Relaxed surfaces of NiAuCa2 (P-1)

Miller indices refer to the conventional cell with roughly a = 5.9 Å, b = 5.9 Å, c = 5.8 Å, alpha = 75.6°, beta = 104.4°, gamma = 87.8°. A slab's termination, or an adsorbate's site, needn't be the most stable one. Unless it was free, the lattice is the bulk crystal's, which may come from another functional.

A (001) slab (6 Au, 12 Ca and 6 Ni atoms), relaxed in r2SCAN:
24
Lattice="5.9452 0 0 -0.2958 5.9444 0 0 0 28.8154" pbc="T T F"
Ca 3.587 2.237 7.571
Ca 0.492 5.229 7.568
Au 3.411 5.247 8.241
Ni 0.765 2.134 8.57
Ni 2.194 0.757 9.675
Au 5.122 3.636 9.83
Ca 5.202 0.695 10.544
Ca 2.118 3.687 10.612
Ca 2.218 0.735 12.859
Ca 5.062 3.706 12.924
Au 5.14 0.771 13.622
Ni 2.183 3.621 13.808
Ni 3.594 2.254 15.007
Au 0.637 5.104 15.194
Ca 0.715 2.17 15.892
Ca 3.559 5.14 15.957
Ca 3.659 2.188 18.203
Ca 0.575 5.18 18.271
Au 0.655 2.239 18.985
Ni 3.583 5.118 19.14
Ni 5.012 3.741 20.246
Au 2.366 0.629 20.574
Ca 5.285 0.646 21.248
Ca 2.19 3.639 21.244

A (100) slab (6 Au, 12 Ca and 6 Ni atoms), relaxed in r2SCAN:
24
Lattice="5.7281 0 0 -1.499 5.7531 0 0 0 30.2475" pbc="T T F"
Au 4.959 1.87 7.608
Ca -0.776 4.949 7.776
Ca 2.11 2.667 8.252
Ni 2.166 5.669 8.652
Ni 3.361 4.462 10.193
Ca 4.91 1.734 10.523
Ca 0.598 5.187 11.122
Au 2.055 2.543 11.256
Au 3.55 1.154 13.242
Ca 3.507 4.264 13.405
Ca 0.69 1.982 13.988
Ni 0.766 4.974 14.31
Ni 1.893 3.799 15.938
Ca 3.468 1.037 16.26
Ca -0.848 4.509 16.843
Au 0.608 1.865 17.005
Au 2.103 0.476 18.991
Ca 2.061 3.586 19.125
Ca 4.976 1.285 19.724
Ni -0.702 4.311 20.054
Ni 0.493 3.103 21.595
Ca 2.049 0.352 21.996
Ca 3.435 3.824 22.472
Au 4.928 1.149 22.64
